Relaxed crystal structures

ScTcGa (Imma), relaxed in r2SCAN:
{"group": "Imma", "cell": {"a": 5.183, "b": 5.267, "c": 7.356}, "sites": [["Sc", "4e", 0, 0.25, 0.6151], ["Tc", "4c", 0.25, 0.25, 0.25], ["Ga", "4a", 0, 0, 0]]}

TaVAl (Imma), relaxed in r2SCAN:
{"group": "Imma", "cell": {"a": 4.975, "b": 5.081, "c": 7.325}, "sites": [["Ta", "4e", 0, 0.25, 0.6268], ["V", "4c", 0.25, 0.25, 0.25], ["Al", "4a", 0, 0, 0]]}

TaVMo (Imma), relaxed in r2SCAN:
{"group": "Imma", "cell": {"a": 5.134, "b": 5.143, "c": 7.237}, "sites": [["Ta", "4e", 0, 0.25, 0.6254], ["V", "4a", 0, 0, 0], ["Mo", "4c", 0.25, 0.25, 0.25]]}

ScVMo (Imma), relaxed in r2SCAN:
{"group": "Imma", "cell": {"a": 5.311, "b": 5.361, "c": 7.48}, "sites": [["Sc", "4e", 0, 0.25, 0.6216], ["V", "4a", 0, 0, 0], ["Mo", "4c", 0.25, 0.25, 0.25]]}
